Relaxed structures: V7Ru

One point defect at a time was put into V7Ru: Ru-on-V antisite (next to 8 V); Ru-on-V antisite (next to 2 Ru and 6 V); Ru vacancy. The perfect cell has 32 atoms. Its lattice was held, and the atoms relaxed.

V7Ru (Im-3m), relaxed in AM05 (Quantum ESPRESSO):
{"group": "Im-3m", "cell": {"a": 5.904}, "sites": [["Ru", "2a", 0, 0, 0], ["V", "6b", 0, 0, 0.5], ["V", "8c", 0.25, 0.25, 0.25]]}

A neutral Ru-on-V antisite (next to 8 V) in V7Ru (Im-3m), 32-atom cell, relaxed in r2SCAN (our DFT code):
{"group": "I4/mmm", "cell": {"a": 8.416, "c": 11.902}, "sites": [["Ru", "2a", 0, 0, 0], ["Ru", "4c", 0, 0.5, 0], ["Ru", "4e", 0, 0, 0.2504], ["V", "2b", 0, 0, 0.5], ["V", "4d", 0, 0.5, 0.25], ["V", "8f", 0.25, 0.25, 0.25], ["V", "8h", 0.248, 0.248, 0.5], ["V", "16n", 0, 0.2502, 0.125], ["V", "16n", 0, 0.2506, 0.3748]]}

A neutral Ru-on-V antisite (next to 8 V) in V7Ru (Im-3m), 32-atom cell, relaxed in PBEsol (our DFT code):
{"group": "I4/mmm", "cell": {"a": 8.356, "c": 11.818}, "sites": [["Ru", "2a", 0, 0, 0], ["Ru", "4c", 0, 0.5, 0], ["Ru", "4e", 0, 0, 0.2502], ["V", "2b", 0, 0, 0.5], ["V", "4d", 0, 0.5, 0.25], ["V", "8f", 0.25, 0.25, 0.25], ["V", "8h", 0.2486, 0.2486, 0.5], ["V", "16n", 0, 0.2505, 0.1251], ["V", "16n", 0, 0.2506, 0.3748]]}

A neutral Ru-on-V antisite (next to 2 Ru and 6 V) in V7Ru (Im-3m), 32-atom cell, relaxed in r2SCAN (our DFT code):
{"group": "R-3m", "cell": {"a": 8.416, "c": 20.615}, "sites": [["Ru", "3b", 0, 0, 0.5], ["Ru", "6c", 0, 0, 0.1259], ["Ru", "6c", 0, 0, 0.3722], ["V", "3a", 0, 0, 0], ["V", "6c", 0, 0, 0.2498], ["V", "9d", 0, 0.5, 0.5], ["V", "9e", 0, 0.5, 0], ["V", "18h", 0.0005, 0.5002, 0.6245], ["V", "18h", 0.0014, 0.5007, 0.7498], ["V", "18h", 0.0031, 0.5015, 0.1247]]}

A neutral Ru-on-V antisite (next to 2 Ru and 6 V) in V7Ru (Im-3m), 32-atom cell, relaxed in PBEsol (our DFT code):
{"group": "R-3m", "cell": {"a": 8.356, "c": 20.469}, "sites": [["Ru", "3a", 0, 0, 0], ["Ru", "6c", 0, 0, 0.1276], ["Ru", "6c", 0, 0, 0.3743], ["V", "3b", 0, 0, 0.5], ["V", "6c", 0, 0, 0.2504], ["V", "9d", 0, 0.5, 0.5], ["V", "9e", 0, 0.5, 0], ["V", "18h", 0.0002, 0.5001, 0.1246], ["V", "18h", 0.0009, 0.5005, 0.2499], ["V", "18h", 0.002, 0.501, 0.6248]]}

A neutral Ru vacancy in V7Ru (Im-3m), 32-atom cell, relaxed in r2SCAN (our DFT code):
{"group": "Fm-3m", "cell": {"a": 11.902}, "sites": [["Ru", "4b", 0, 0, 0.5], ["Ru", "8c", 0.25, 0.25, 0.25], ["V", "24d", 0, 0.25, 0.25], ["V", "24e", 0, 0, 0.2528], ["V", "32f", 0.1183, 0.1183, 0.1183], ["V", "32f", 0.1273, 0.1273, 0.3727]]}

A neutral Ru vacancy in V7Ru (Im-3m), 32-atom cell, relaxed in PBEsol (our DFT code):
{"group": "Fm-3m", "cell": {"a": 11.818}, "sites": [["Ru", "4b", 0, 0, 0.5], ["Ru", "8c", 0.25, 0.25, 0.25], ["V", "24d", 0, 0.25, 0.25], ["V", "24e", 0, 0, 0.2523], ["V", "32f", 0.1194, 0.1194, 0.1194], ["V", "32f", 0.1268, 0.1268, 0.3732]]}

A neutral Ru vacancy in V7Ru (Im-3m), 32-atom cell, relaxed in AM05 (Quantum ESPRESSO):
{"group": "Fm-3m", "cell": {"a": 11.808}, "sites": [["Ru", "4b", 0, 0, 0.5], ["Ru", "8c", 0.25, 0.25, 0.25], ["V", "24d", 0, 0.25, 0.25], ["V", "24e", 0, 0, 0.2528], ["V", "32f", 0.1193, 0.1193, 0.1193], ["V", "32f", 0.1268, 0.1268, 0.3732]]}
